Relaxed surfaces of CaLaAl3O7 (P21)

Miller indices refer to the conventional cell with roughly a = 5.2 Å, b = 7.9 Å, c = 7.9 Å, beta = 90.8°. A slab's termination, or an adsorbate's site, needn't be the most stable one. Unless it was free, the lattice is the bulk crystal's, which may come from another functional.

A (100) slab (12 Al, 4 Ca, 4 La and 28 O atoms), relaxed in r2SCAN:
48
Lattice="7.7964 0 0 0 7.8075 0 0 0 25.9116" pbc="T T F"
La 0.779 6.392 8.114
Ca 3.165 4.007 8.437
O 0.928 4.255 8.807
O 2.909 6.239 8.832
O 0.741 0.438 9.391
O 6.716 6.406 9.411
O 5.849 1.307 9.456
O 3.146 2.112 9.516
O 5.044 4.004 9.527
Al 6.918 0.22 10.159
Al 4.767 2.376 10.199
Al 1.932 1.251 10.404
Al 5.884 5.228 10.425
Al 0.839 4.026 10.552
Al 3.141 6.326 10.584
O 2.102 5.049 11.234
O 1.061 2.468 11.297
O 4.684 6.079 11.346
O 7.185 4.565 11.403
O 2.574 7.777 11.407
O 7.006 0.18 11.909
O 4.789 2.381 11.955
Ca 4.503 0.043 12.865
La 7.042 2.497 12.926
Ca 3.293 3.947 13.046
La 0.755 6.401 12.986
O 0.791 4.084 14.003
O 3.007 6.285 13.956
O 0.612 0.661 14.508
O 5.223 3.873 14.505
O 3.113 2.175 14.565
O 6.735 6.372 14.615
O 5.694 1.145 14.678
Al 4.655 2.423 15.327
Al 6.957 0.122 15.36
Al 1.913 1.324 15.487
Al 5.865 5.154 15.508
Al 3.029 6.28 15.713
Al 0.878 4.124 15.752
O 2.752 0.1 16.385
O 4.65 6.016 16.396
O 1.081 2.502 16.501
O 7.056 4.342 16.52
O 1.947 5.211 16.455
O 6.868 0.351 17.104
O 4.888 2.335 17.08
Ca 4.631 0.104 17.475
La 7.018 2.488 17.798

A (110) slab (18 Al, 6 Ca, 6 La and 42 O atoms), relaxed in r2SCAN with the first 30 atoms held:
72
Lattice="7.7964 0 0 0.0298 9.3574 0 0 0 28.8358" pbc="T T F"
Al 3.139 0.064 11.948
O 2.135 8 11.907
O 0.616 2.56 12.124
O 4.716 8.752 12.409
Al 6.918 1.673 12.525
O 5.721 2.933 12.495
Ca 3.301 6.05 12.716
O 3.14 3.689 12.99
Al 1.91 2.498 13.327
O 2.561 0.865 13.422
O 0.848 5.697 13.629
Al 4.687 3.528 13.786
O 5.266 5.198 13.945
O 6.978 0.77 14.004
La 0.777 8.207 14.038
Ca 4.526 0.069 14.688
O 1.152 2.965 14.838
O 3.046 7.545 14.813
Al 0.908 4.69 15.039
O 4.78 2.585 15.24
O 6.675 7.325 15.321
Al 5.917 5.752 15.484
O 7.21 4.669 16.013
La 7.049 2.131 16.153
O 2.105 5.158 16.211
Al 3.139 6.578 16.251
O 0.616 9.074 16.427
O 4.686 5.909 16.712
O 5.691 0.09 16.799
Al 6.918 8.187 16.829
O 0.863 4.527 7.797
O 5.836 5.711 8.281
Al 7.257 4.918 8.696
Ca 3.216 8.763 8.82
O 3.122 6.487 8.852
Al 2.008 5.15 8.966
O 1.099 8.925 9.417
Al 4.779 6.36 9.458
O 2.564 3.702 9.741
O 5.128 8.075 9.724
La 0.897 2.007 9.782
O 6.887 3.643 9.868
O 0.664 5.975 9.987
O 3.182 1.059 10.522
Ca 4.523 3.055 10.494
Al 0.866 7.678 10.597
O 6.68 0.858 11.004
O 4.835 5.512 11.024
Al 5.929 8.655 11.153
O 7.262 7.61 11.715
La 6.997 5.067 11.868
Ca 3.134 3.023 16.806
O 3.094 0.748 17.254
O 2.519 7.34 17.732
Al 1.878 8.967 17.66
O 0.92 2.853 17.918
Al 4.614 0.663 18.093
O 4.979 2.389 18.305
La 0.722 5.281 18.344
O 7.078 7.36 18.364
Ca 4.73 6.288 18.89
O 1.09 0.18 19.164
O 6.503 4.692 19.304
Al 0.889 1.936 19.421
O 2.891 4.98 19.443
O 4.923 8.897 19.423
Al 5.847 3.117 19.713
O 7.016 1.801 20.026
La 6.942 8.858 20.201
Al 3.172 3.62 20.45
O 1.867 2.589 20.658
O 4.721 3.317 21.019
